Relaxed structures from a DFT study of interstitial H in a stack of amorphous HfO2 between Ti3AlC(001) electrodes

They can include metastable forms and reference structures, such as a clean host or a free molecule. Learned potentials proposed many of the starting structures, and made any amorphous part.

A periodic cell (Al24C16HHf63O126Ti56, net moment 0.9 μB), relaxed in r2SCAN:
286
Lattice="11.7866 0 0 0 11.7866 0 0.6227 -0.4848 26.7096" pbc="T T T"
Al 10.192 2.454 0.04
Ti 1.826 8.12 0.008
Al 7.428 11.069 0.02
Al 4.399 2.123 0.081
Al 1.636 10.843 0.071
Al 7.411 5.13 0.238
Al 4.543 7.979 0.177
Ti 0.058 6.663 1.815
Ti 8.948 9.587 1.768
Ti 8.923 0.8 1.935
Ti 0.058 3.705 1.933
Ti 2.979 3.668 1.861
Ti 8.972 6.702 1.949
Ti 5.938 0.709 1.955
C 1.533 2.188 1.995
C 4.482 5.125 2.034
C 10.369 5.186 1.958
Ti 2.965 6.543 2.026
C 7.464 8.105 1.962
Ti 0.097 9.595 1.994
Ti 5.991 9.569 2.005
C 4.475 11.004 1.99
C 10.382 11.063 1.997
Ti 2.981 0.67 2.058
C 7.407 2.213 2.064
Ti 8.881 3.716 2.13
C 1.545 8.082 2.081
Ti 0.063 0.733 2.219
Ti 5.916 3.633 2.154
Ti 5.982 6.608 2.203
Ti 3.065 9.493 2.21
Al 10.393 8.124 4.048
Ti 7.538 8.263 4.045
Ti 7.397 2.068 4.133
Al 4.465 2.17 4.107
Al 10.35 2.243 4.098
Ti 1.584 2.341 4.074
Ti 4.326 5.045 4.115
Al 1.515 5.129 4.101
Al 7.466 5.134 4.095
Ti 10.521 5.24 4.064
Ti 1.439 7.932 4.127
Al 4.499 8.066 4.101
Al 1.529 11.027 4.107
Ti 10.226 11.006 4.083
Ti 4.615 11.086 4.1
Al 7.431 11.062 4.088
Ti 11.779 0.802 6.048
Ti 5.966 6.61 5.966
Ti 8.925 6.665 6.037
Ti 3.042 9.534 6.027
Ti 2.996 0.724 6.128
C 1.521 2.208 6.113
Ti 8.944 3.645 6.136
Ti 5.944 3.652 6.135
C 10.379 5.18 6.134
C 7.416 8.108 6.107
Ti 11.819 9.572 6.108
C 7.407 2.205 6.208
C 4.488 5.13 6.203
Ti 2.981 6.56 6.213
C 1.542 8.104 6.198
Ti 5.981 9.607 6.237
C 4.464 11.026 6.196
C 10.36 11.08 6.157
Ti 5.918 0.734 6.324
Ti 8.854 0.728 6.349
Ti 3.065 3.599 6.34
Ti 11.875 3.723 6.31
Ti 8.85 9.631 6.285
Ti 11.868 6.63 6.385
Al 7.44 5.218 7.935
Al 1.474 11.09 7.945
Al 4.565 7.952 7.971
Al 10.294 8.118 8.036
Al 1.676 5.12 8.103
Al 4.41 2.03 8.214
Ti 1.496 2.077 8.167
Al 10.364 2.25 8.208
Ti 10.152 5.233 8.198
Ti 7.424 7.925 8.186
Ti 1.769 8.484 8.214
Al 7.32 11.115 8.235
Ti 7.385 2.442 8.283
Ti 4.835 5.068 8.297
Ti 4.194 10.931 8.308
Ti 10.4 10.966 8.267
O 4.061 1.141 9.94
O 1.618 5.318 9.923
Hf 11.911 6.93 9.92
O 6.712 11.224 9.957
O 1.227 2.254 10.106
O 10.499 2.661 10.056
O 10.618 5.349 10.115
O 4.186 10.098 10.147
Hf 3.359 6.619 10.172
O 7.398 8.105 10.229
O 10.191 10.809 10.239
O 7.295 2.428 10.288
O 4.688 4.973 10.564
O 1.837 8.085 10.595
Hf 6.544 6.171 10.718
Hf 9.328 8.986 10.736
Hf 11.232 0.719 10.838
Hf 12.021 3.976 10.855
O 1.33 -0.171 10.971
Hf 5.926 1.043 11.008
Hf 5.943 9.545 11.03
O 4.988 7.539 11.156
Hf 2.47 9.986 11.163
O 8.239 5.244 11.425
O 10.905 7.943 11.387
Hf 2.66 1.598 11.454
Hf 8.692 3.162 11.642
O 9.516 1.342 11.815
O 0.371 5.884 11.994
O 8.073 10.096 12.007
O 4.498 2.463 12.099
O 2.09 3.627 12.117
O 5.388 11.186 12.16
O 10.542 3.975 12.375
Hf 10.034 6.076 12.393
Hf 4.022 4.381 12.521
O 8.71 7.652 12.492
O 0.78 1.629 12.629
O 3.044 6.362 12.556
O 2.969 -0.036 12.742
O 7.123 1.081 12.672
O 3.638 9.199 12.742
O 10.971 11.416 12.676
O 1.101 9.554 12.813
Hf 1.136 7.533 12.934
O 6.154 8.727 12.906
Hf 8.952 -0.146 13.003
O 5.679 5.631 13.011
O 7.594 3.482 13.299
Hf 4.609 7.542 13.45
Hf 1.008 11.472 13.52
Hf 7.867 8.747 13.902
O 11.165 7.14 13.951
Hf 4.579 10.834 13.967
Hf 1.056 3.092 14.081
O 9.534 9.963 14.245
O 9.155 5.568 14.339
Hf 6.809 1.877 14.514
O 3.01 4.022 14.473
Hf 7.035 5.043 14.53
O 8.734 1.02 14.619
O 6.823 10.62 14.569
O 4.865 0.97 14.759
O 2.023 7.6 14.754
O 11.233 2.403 14.88
O 5.544 3.492 14.883
O 6.867 7.228 14.895
O 2.073 1.586 15.032
O 4.647 8.987 15.136
O 2.723 10.733 15.2
O 0.697 4.985 15.257
O 11.988 11.144 15.346
O 4.306 6.555 15.354
Hf 10.704 6.038 15.58
Hf 3.869 2.553 15.768
O 8.127 3.233 15.802
Hf 2.568 5.68 15.873
Hf 10.589 9.819 15.923
Hf 9.814 1.888 16.073
Hf 2.83 8.877 16.104
O 8.602 8.982 16.343
Hf 7.548 10.821 16.431
O 6.841 0.94 16.49
O 9.559 -0.277 16.559
O 6.655 5.314 16.576
O 11.16 7.876 16.583
Hf 5.79 7.503 16.676
Hf 1.704 0.07 16.788
O 10.352 4.036 16.774
O 3.462 4.315 16.999
O 9.229 6.293 17.004
O 6.167 9.635 17.243
O 2.01 7.086 17.341
O 1.385 9.82 17.284
O 11.542 0.997 17.401
Hf 8.331 4.501 17.385
O 2.266 2.025 17.462
O 4.922 2.364 17.62
H 10.921 4.15 17.584
O 3.665 -0.217 17.691
O 3.975 8.666 17.838
O 4.764 6.346 17.976
O 9.001 1.88 18.058
Hf 9.111 7.996 18.128
O 10.451 9.745 18.135
O 7.142 7.372 18.283
Hf 6.926 1.49 18.404
Hf 4.976 4.378 18.448
Hf 0.487 8.354 18.401
O 7.867 11.395 18.508
Hf 9.907 -0.02 18.632
O 6.991 3.555 18.671
Hf 4.947 10.306 18.733
Hf 0.619 2.293 18.79
O 11.745 4.195 18.988
Hf 3.552 1.432 19.074
O 1.663 0.302 19.188
O 8.959 4.974 19.285
Hf 3.343 7.109 19.274
O 10.736 7.203 19.327
O 5.455 0.473 19.496
O 3.524 5.173 19.808
O 10.884 1.486 19.872
O 1.485 7.426 19.886
O 2.084 2.748 20.044
O 8.519 8.543 20.004
O 4.816 2.966 20.113
O 6.082 5.339 20.129
O 0.476 9.683 20.067
Hf 10.688 5.302 20.218
O 6.214 9.561 20.197
Hf 6.747 7.37 20.307
O 3.583 9.958 20.28
O 7.643 1.92 20.707
Hf 7.655 4.094 20.67
O 4.697 7.607 20.693
O 9.352 11.401 20.67
Hf 1.87 10.96 20.977
O 3.481 0.86 21.142
Hf 9.606 1.522 21.352
O 9.68 3.673 21.407
O 8.076 6.102 21.426
Hf 8.031 9.987 21.386
Hf 11.63 8.336 21.505
Hf 5.382 1.509 21.61
Hf 4.537 4.783 21.577
O 0.869 0.737 21.839
O 11.317 6.211 21.875
Hf 1.938 2.442 22.023
Hf 4.831 9.449 21.95
O 6.194 11.306 22.076
O 6.297 3.487 22.215
O 6.874 8.38 22.275
O 9.829 8.862 22.277
O 3.762 3.126 22.52
O 0.581 3.831 22.593
O 3.06 5.633 22.633
O 1.369 7.694 22.569
O 0.646 10.09 22.604
O 5.674 6.036 22.833
O 3.197 10.545 22.766
O 10.512 1.656 23.09
Hf 7.528 6.591 23.317
O 8.362 10.673 23.299
Hf 1.134 5.809 23.415
O 4.021 8.25 23.358
Hf 10.415 3.81 23.564
O 5.148 1.335 23.674
O 8.425 4.619 23.654
Hf 12.085 0.213 23.79
O 2.178 1.526 23.928
Hf 2.063 9.001 23.947
Hf 6.892 -0.102 24.202
Hf 6.854 3.501 24.296
Hf 4.175 6.44 24.31
Hf 9.688 9.258 24.306
Hf 3.656 -0.041 24.615
O 7.734 1.743 24.597
O 4.997 4.44 24.646
O 11.29 5.314 24.573
O 5.304 10.514 24.567
Hf 3.574 2.979 24.741
O 8.457 7.668 24.688
O 11.412 8.265 24.741
O 10.688 10.931 24.684
O 2.202 7.065 24.812
O 2.229 4.505 24.856
O 1.726 10.883 24.907
O 10.35 3.083 25.362
O 11.953 1.026 25.685
Ti 10.922 4.689 26.544
Al 11.244 7.784 26.522
Ti 7.893 7.47 26.59
Ti 5.134 10.252 26.604
Ti 1.83 1.519 26.664
Ti 7.953 1.807 26.695
Al 2.096 4.605 26.7
Ti 5.399 4.702 26.676
Ti 11.121 10.994 26.659

A periodic cell (Al24C16HHf63O126Ti56, net moment 0.8 μB), relaxed in r2SCAN:
286
Lattice="11.7866 0 0 0 11.7866 0 0.6227 -0.4848 26.7096" pbc="T T T"
Al 10.195 2.445 0.032
Al 1.463 5.096 0.002
Ti 1.792 8.128 0.011
Al 7.431 11.1 0.004
Al 4.34 2.143 0.067
Al 1.626 10.873 0.071
Al 7.374 5.16 0.244
Al 4.53 7.995 0.192
Ti 0.047 6.663 1.82
Ti 8.925 9.605 1.773
Ti 5.933 0.713 1.945
Ti 8.928 0.82 1.924
Ti 2.965 3.678 1.891
Ti 11.823 3.699 1.937
Ti 8.962 6.715 1.943
C 1.523 2.197 2.002
C 7.391 2.219 2.048
C 4.467 5.133 2.048
C 10.353 5.189 1.965
Ti 2.958 6.556 2.04
C 7.449 8.114 1.968
Ti 0.077 9.591 1.981
Ti 5.984 9.584 2.003
C 4.463 11.015 1.999
C 10.372 11.069 1.99
Ti 2.981 0.689 2.074
Ti 5.896 3.635 2.14
Ti 8.859 3.727 2.126
C 1.532 8.089 2.082
Ti 0.075 0.718 2.203
Ti 5.972 6.614 2.209
Ti 3.05 9.507 2.204
Ti 7.395 2.071 4.126
Al 4.466 2.17 4.114
Al 10.347 2.232 4.097
Ti 1.575 2.331 4.077
Ti 4.331 5.043 4.126
Al 1.507 5.128 4.103
Al 7.452 5.132 4.099
Ti 10.507 5.236 4.065
Ti 1.432 7.939 4.128
Al 4.491 8.073 4.106
Al 10.383 8.124 4.053
Ti 7.527 8.26 4.053
Al 1.521 11.022 4.116
Ti 10.229 11.009 4.085
Ti 4.613 11.081 4.112
Al 7.429 11.063 4.091
Ti 5.96 6.604 5.974
Ti 8.918 6.653 6.047
Ti 3.04 9.526 6.048
Ti 3.001 0.718 6.13
Ti 11.777 0.793 6.078
C 1.524 2.199 6.109
Ti 8.945 3.636 6.14
C 10.376 5.17 6.132
C 7.41 8.096 6.119
Ti 11.818 9.563 6.123
C 7.411 2.196 6.205
Ti 5.945 3.644 6.155
C 4.487 5.125 6.219
Ti 2.981 6.557 6.2
C 1.538 8.095 6.198
C 4.463 11.018 6.217
C 10.358 11.067 6.164
Ti 5.931 0.717 6.324
Ti 3.068 3.594 6.339
Ti 11.875 3.713 6.305
Ti 5.973 9.592 6.251
Ti 8.845 9.618 6.296
Ti 8.858 0.718 6.359
Ti 11.871 6.615 6.38
Al 7.442 5.201 7.946
Al 4.558 7.925 7.995
Al 10.3 8.094 8.045
Al 1.483 11.077 7.951
Al 1.683 5.118 8.106
Al 4.426 2.017 8.211
Ti 1.52 2.085 8.159
Al 10.381 2.241 8.213
Ti 10.166 5.223 8.197
Ti 7.42 7.905 8.201
Ti 1.773 8.452 8.215
Al 7.321 11.094 8.241
Ti 7.399 2.416 8.287
Ti 4.833 5.042 8.316
Ti 4.222 10.935 8.342
Ti 10.398 10.919 8.274
O 4.099 1.088 9.905
O 1.632 5.3 9.929
Hf 11.922 6.91 9.957
O 6.69 11.174 9.951
O 1.303 2.271 10.077
O 10.562 2.593 10.052
O 10.664 5.299 10.086
O 7.4 8.082 10.235
O 4.174 10.046 10.162
O 10.211 10.775 10.241
O 7.315 2.387 10.275
Hf 3.388 6.554 10.26
O 4.743 4.952 10.631
O 1.866 8.051 10.583
Hf 6.55 6.131 10.797
Hf 9.311 8.955 10.771
Hf 11.274 0.672 10.879
Hf 0.263 3.944 10.861
O 1.377 11.571 10.872
Hf 5.949 1.004 11.022
Hf 5.935 9.508 11.076
O 5.002 7.522 11.175
Hf 2.481 9.94 11.229
Hf 2.692 1.565 11.431
O 8.274 5.212 11.411
O 10.89 7.908 11.407
Hf 8.702 3.12 11.66
O 9.549 1.307 11.829
O 0.374 5.866 11.999
O 8.085 10.078 12.014
O 4.531 2.4 12.084
O 2.156 3.582 12.134
O 5.397 11.156 12.179
O 10.558 3.945 12.36
Hf 10.035 6.044 12.445
O 0.796 1.583 12.537
O 8.693 7.615 12.508
O 3.091 6.303 12.619
O 2.966 -0.095 12.718
O 7.155 1.051 12.655
Hf 4.12 4.283 12.726
O 11.014 11.381 12.698
O 3.671 9.156 12.779
O 6.181 8.673 12.937
O 1.117 9.514 12.857
Hf 8.982 -0.181 13.03
O 5.733 5.637 13.035
Hf 1.09 7.484 13.033
O 7.594 3.466 13.27
Hf 4.629 7.492 13.518
Hf 1.043 11.473 13.59
Hf 1.062 3.077 14.014
O 11.112 7.099 13.998
Hf 7.878 8.707 13.959
Hf 4.579 10.799 14.001
O 9.559 9.927 14.245
O 9.147 5.514 14.361
Hf 6.803 1.858 14.488
O 2.967 3.958 14.52
O 8.716 0.994 14.62
Hf 7.058 4.989 14.623
O 6.855 10.575 14.572
O 4.868 0.943 14.739
O 11.224 2.313 14.714
O 5.453 3.494 14.671
O 1.917 7.541 14.839
O 2.047 1.51 14.949
O 6.848 7.175 14.948
O 0.67 4.96 15.027
O 4.673 8.98 15.159
O 2.714 10.678 15.188
O 11.995 11.124 15.39
O 4.186 6.61 15.462
O 8.02 3.219 15.733
Hf 10.681 5.888 15.651
Hf 3.836 2.483 15.774
Hf 10.614 9.773 15.941
Hf 9.865 1.94 16.007
Hf 2.42 5.57 16.011
Hf 2.838 8.803 16.11
O 8.618 8.951 16.319
Hf 7.594 10.825 16.431
O 9.606 -0.279 16.541
O 6.816 0.898 16.46
O 10.371 3.938 16.712
O 6.64 5.199 16.66
Hf 5.762 7.508 16.708
O 11.12 7.799 16.659
Hf 1.688 0.043 16.836
O 3.67 4.297 16.912
O 9.21 6.214 17.051
O 6.198 9.644 17.244
O 11.558 1.154 17.342
H 1.241 4.415 17.335
O 1.391 9.764 17.268
O 2.316 2.034 17.354
Hf 8.454 4.358 17.425
O 2.01 7.083 17.416
O 3.731 -0.201 17.595
O 4.961 2.323 17.594
O 3.994 8.66 17.848
O 8.949 1.937 17.963
O 4.796 6.369 18.048
Hf 9.135 7.979 18.104
O 10.472 9.766 18.111
O 7.162 7.383 18.268
Hf 6.905 1.467 18.368
Hf 0.549 2.85 18.419
Hf 5.071 4.389 18.391
Hf 0.481 8.343 18.426
O 7.912 11.423 18.504
Hf 9.972 0.088 18.577
O 6.995 3.5 18.696
Hf 4.944 10.324 18.689
Hf 3.502 1.446 18.998
O 1.764 0.136 19.063
O 8.903 4.924 19.317
Hf 3.333 7.11 19.302
O 11.726 4.419 19.446
O 10.712 7.299 19.437
O 5.43 0.484 19.511
O 10.883 1.709 19.718
O 1.962 2.714 19.834
O 3.521 5.176 19.808
O 1.495 7.485 19.949
O 8.514 8.585 19.967
O 4.791 2.979 20.088
O 12.247 9.718 20.064
O 6.108 5.338 20.164
O 6.219 9.578 20.166
Hf 6.764 7.388 20.269
O 3.605 9.96 20.269
Hf 10.502 5.464 20.408
O 9.449 -0.337 20.625
O 7.708 1.909 20.702
Hf 7.637 4.034 20.669
O 4.719 7.601 20.716
Hf 1.875 10.992 20.881
O 3.398 0.909 21.084
Hf 9.73 1.579 21.274
Hf 8.064 10.047 21.308
O 8.168 6.145 21.4
Hf 5.328 1.511 21.548
O 9.612 3.705 21.518
Hf 4.527 4.795 21.544
Hf 11.656 8.393 21.524
O 0.783 0.738 21.733
Hf 1.848 2.459 21.837
Hf 4.862 9.46 21.903
O 11.265 6.31 22.051
O 6.17 11.316 22.057
O 6.249 3.455 22.216
O 6.905 8.41 22.236
O 9.828 8.924 22.253
O 3.653 3.163 22.448
O 0.584 3.867 22.6
O 1.406 7.724 22.579
O 0.679 10.113 22.618
O 3.08 5.673 22.66
O 3.236 10.563 22.751
O 5.724 6.017 22.869
O 10.568 1.689 23.087
Hf 7.568 6.637 23.262
O 8.354 10.723 23.255
Hf 1.113 5.837 23.426
O 4.077 8.276 23.376
O 5.077 1.333 23.614
Hf 10.418 3.796 23.581
Hf 12.104 0.234 23.734
O 8.416 4.676 23.691
O 2.147 1.52 23.779
Hf 2.128 9.034 23.904
Hf 6.881 -0.065 24.151
Hf 6.837 3.575 24.274
Hf 4.178 6.453 24.29
Hf 9.669 9.299 24.273
Hf 3.66 -0.002 24.55
O 7.67 1.792 24.573
Hf 3.484 2.991 24.648
O 11.31 5.278 24.627
O 5.302 10.558 24.599
O 4.955 4.426 24.651
O 8.417 7.723 24.686
O 11.331 8.238 24.749
O 10.717 10.939 24.672
O 2.222 7.105 24.812
O 2.201 4.53 24.871
O 1.764 10.905 24.907
O 10.266 3.073 25.391
O 11.971 1.052 25.656
Al 11.194 7.771 26.519
Ti 10.9 4.682 26.554
Ti 7.882 7.505 26.588
Ti 5.15 10.304 26.614
Ti 11.128 11.004 26.641
Ti 1.818 1.523 26.672
Ti 7.951 1.841 26.667
Ti 5.348 4.715 26.686

A periodic cell (Al24C16HHf63O126Ti56, net moment 0.6 μB), relaxed in r2SCAN:
286
Lattice="11.7866 0 0 0 11.7866 0 0.6227 -0.4848 26.7096" pbc="T T T"
Al 10.189 2.44 0.023
Al 1.477 5.091 -0.003
Ti 1.799 8.117 0.009
Al 7.434 11.08 0.02
Al 4.372 2.111 0.08
Al 1.63 10.863 0.076
Al 7.399 5.137 0.237
Al 4.54 7.984 0.183
Ti 0.058 6.651 1.817
Ti 8.936 9.589 1.778
Ti 8.93 0.802 1.929
Ti 0.047 3.69 1.926
Ti 2.974 3.666 1.872
Ti 8.971 6.7 1.941
Ti 5.938 0.702 1.962
C 1.53 2.184 1.987
C 4.476 5.119 2.043
C 10.363 5.177 1.953
Ti 2.969 6.547 2.032
C 7.459 8.101 1.967
Ti 0.087 9.584 1.985
Ti 5.989 9.568 2.005
C 4.47 11.002 1.998
C 10.379 11.056 1.994
Ti 2.983 0.672 2.071
C 7.402 2.207 2.055
Ti 5.91 3.626 2.147
Ti 8.873 3.711 2.119
C 1.54 8.078 2.08
Ti 0.073 0.715 2.204
Ti 5.981 6.602 2.206
Ti 3.058 9.493 2.199
Ti 7.405 2.062 4.127
Al 4.468 2.163 4.109
Al 10.354 2.225 4.094
Ti 1.578 2.324 4.065
Ti 4.334 5.038 4.121
Al 1.513 5.119 4.094
Al 7.461 5.122 4.096
Ti 10.513 5.225 4.056
Ti 1.44 7.929 4.125
Al 4.494 8.063 4.103
Al 10.389 8.114 4.051
Ti 7.531 8.248 4.051
Al 1.525 11.013 4.113
Ti 10.232 11 4.086
Ti 4.613 11.068 4.109
Al 7.433 11.051 4.092
Ti 5.961 6.598 5.97
Ti 8.918 6.645 6.042
Ti 3.042 9.518 6.048
Ti 3.001 0.713 6.121
Ti 11.779 0.788 6.074
C 1.526 2.195 6.099
Ti 5.948 3.641 6.147
Ti 8.949 3.627 6.135
C 10.378 5.163 6.121
C 7.411 8.089 6.117
Ti 11.82 9.556 6.119
C 7.412 2.19 6.203
C 4.488 5.119 6.214
Ti 2.981 6.549 6.199
C 1.539 8.087 6.195
Ti 5.974 9.586 6.249
C 4.462 11.013 6.212
C 10.359 11.061 6.161
Ti 5.929 0.714 6.314
Ti 3.068 3.59 6.333
Ti 11.878 3.709 6.297
Ti 8.847 9.61 6.293
Ti 8.859 0.711 6.357
Ti 11.869 6.609 6.37
Al 7.442 5.196 7.944
Al 1.483 11.074 7.943
Al 4.557 7.921 7.994
Al 10.301 8.087 8.043
Al 1.677 5.117 8.105
Al 4.425 2.017 8.2
Ti 1.522 2.085 8.15
Al 10.384 2.237 8.207
Ti 10.167 5.217 8.185
Ti 7.421 7.903 8.197
Ti 1.764 8.446 8.212
Al 7.319 11.094 8.233
Ti 7.397 2.413 8.283
Ti 4.829 5.044 8.314
Ti 4.222 10.937 8.334
Ti 10.398 10.912 8.267
O 4.086 1.096 9.893
O 1.626 5.301 9.93
O 6.667 11.195 9.932
O 10.561 2.59 10.049
Hf 11.905 6.91 9.971
O 1.309 2.292 10.061
O 10.671 5.281 10.062
O 4.148 10.042 10.148
O 7.393 8.086 10.227
O 10.205 10.775 10.229
O 7.308 2.392 10.269
Hf 3.379 6.557 10.261
O 4.735 4.965 10.616
O 1.856 8.053 10.591
Hf 6.536 6.143 10.8
Hf 9.306 8.958 10.773
O 1.355 11.571 10.849
Hf 11.247 0.673 10.879
Hf 0.26 3.949 10.868
Hf 5.93 1.023 11.021
Hf 5.924 9.527 11.044
O 4.985 7.537 11.166
Hf 2.466 9.947 11.229
Hf 2.678 1.571 11.418
O 8.267 5.235 11.414
O 10.891 7.925 11.418
Hf 8.703 3.15 11.635
O 9.507 1.315 11.817
O 0.356 5.882 11.993
O 8.072 10.1 11.99
O 4.521 2.407 12.075
O 2.152 3.573 12.139
O 5.351 11.165 12.149
O 10.549 3.944 12.36
O 0.772 1.578 12.507
Hf 10.021 6.052 12.507
O 8.685 7.638 12.496
O 3.085 6.311 12.648
O 2.928 -0.085 12.718
O 7.107 1.043 12.67
O 10.973 11.393 12.694
Hf 4.116 4.285 12.753
O 3.635 9.158 12.795
O 1.088 9.53 12.849
O 6.164 8.712 12.902
Hf 8.928 -0.151 13.033
O 5.733 5.653 13
Hf 1.075 7.497 13.032
O 7.572 3.459 13.241
Hf 4.64 7.517 13.518
Hf 0.996 11.47 13.576
Hf 7.854 8.729 13.932
Hf 1.037 3.048 14
O 11.109 7.112 14.018
Hf 4.556 10.831 13.991
O 9.523 9.951 14.228
O 9.114 5.54 14.346
Hf 6.752 1.889 14.487
O 2.949 3.977 14.52
O 6.838 10.619 14.535
O 8.672 1.027 14.632
O 5.401 3.534 14.645
Hf 7.09 5.026 14.563
O 11.25 2.186 14.734
O 4.819 0.98 14.753
O 0.653 4.898 14.834
O 6.787 7.218 14.884
O 1.854 7.579 14.87
O 2.053 1.518 14.993
O 4.689 9.027 15.146
O 2.729 10.708 15.207
O 12.005 11.08 15.387
O 4.132 6.688 15.476
O 7.933 3.237 15.738
Hf 10.797 5.911 15.728
Hf 3.781 2.541 15.781
Hf 2.308 5.663 15.934
Hf 10.568 9.788 15.919
Hf 9.834 1.977 16.008
Hf 2.883 8.822 16.131
O 8.588 8.964 16.315
Hf 7.572 10.86 16.392
O 9.568 -0.276 16.529
O 6.763 0.927 16.463
O 10.264 3.977 16.553
O 6.654 5.303 16.585
Hf 5.781 7.516 16.702
O 11.131 7.892 16.654
Hf 1.698 0.045 16.808
O 3.417 4.374 16.997
H 0.563 5.646 16.961
O 9.249 6.268 17.058
O 6.215 9.676 17.234
O 1.461 9.818 17.332
O 11.524 1.049 17.364
O 2.259 2.05 17.416
Hf 8.419 4.445 17.369
O 2.126 7.232 17.442
O 4.904 2.407 17.589
O 3.692 -0.179 17.68
O 4.08 8.697 17.857
O 8.963 1.943 17.987
O 4.815 6.378 18.048
Hf 9.142 8.007 18.114
O 10.452 9.786 18.129
Hf 6.912 1.521 18.348
O 7.169 7.399 18.273
Hf 4.98 4.413 18.421
Hf 0.517 8.353 18.396
O 7.873 11.445 18.482
Hf 9.91 0.023 18.578
Hf 0.568 2.412 18.716
O 6.977 3.563 18.663
Hf 4.994 10.35 18.704
Hf 3.534 1.461 19.045
O 1.661 0.306 19.14
O 11.777 4.236 19.187
O 8.948 4.935 19.29
Hf 3.346 7.147 19.286
O 10.743 7.263 19.409
O 5.46 0.528 19.501
O 10.876 1.538 19.825
O 3.521 5.206 19.82
O 1.489 7.448 19.94
O 2.067 2.74 19.995
O 8.524 8.567 19.992
O 4.801 2.998 20.111
O 0.485 9.703 20.061
O 6.088 5.346 20.154
Hf 10.651 5.345 20.248
O 6.23 9.584 20.185
Hf 6.757 7.385 20.27
O 3.604 9.979 20.265
O 9.368 -0.368 20.645
Hf 7.65 4.081 20.641
O 7.655 1.928 20.709
O 4.721 7.625 20.723
Hf 1.874 10.976 20.922
O 3.468 0.881 21.12
Hf 9.627 1.535 21.33
O 9.659 3.675 21.449
O 8.107 6.123 21.403
Hf 8.05 10.007 21.355
Hf 11.649 8.323 21.468
Hf 5.383 1.52 21.569
Hf 4.538 4.793 21.558
O 0.856 0.735 21.811
O 11.317 6.206 21.934
Hf 4.85 9.452 21.919
Hf 1.932 2.439 21.966
O 6.2 11.312 22.068
O 6.288 3.48 22.221
O 6.889 8.394 22.261
O 9.847 8.864 22.262
O 3.735 3.148 22.513
O 0.6 3.824 22.619
O 3.073 5.652 22.649
O 1.371 7.699 22.576
O 0.672 10.097 22.605
O 3.221 10.549 22.758
O 5.699 6.024 22.87
O 10.529 1.649 23.085
Hf 7.55 6.618 23.27
O 8.368 10.685 23.289
Hf 1.124 5.812 23.411
O 4.046 8.258 23.371
O 5.124 1.319 23.644
Hf 10.429 3.799 23.553
O 8.437 4.651 23.669
Hf 12.099 0.204 23.764
O 2.182 1.518 23.896
Hf 2.097 9.012 23.906
Hf 6.89 -0.089 24.17
Hf 6.867 3.543 24.275
Hf 4.166 6.437 24.3
Hf 9.699 9.25 24.271
Hf 3.675 -0.028 24.577
O 7.706 1.764 24.582
O 11.306 5.293 24.596
O 5.311 10.521 24.582
Hf 3.555 2.987 24.714
O 5 4.431 24.665
O 8.436 7.691 24.686
O 10.71 10.912 24.677
O 2.209 7.087 24.81
O 11.374 8.232 24.763
O 2.244 4.527 24.868
O 1.762 10.877 24.91
O 10.329 3.073 25.361
O 11.959 1.017 25.673
Ti 10.917 4.676 26.539
Al 11.213 7.758 26.532
Ti 7.895 7.485 26.589
Ti 5.165 10.287 26.612
Ti 11.12 10.984 26.649
Ti 1.828 1.515 26.656
Ti 7.943 1.807 26.681
Ti 5.382 4.709 26.688
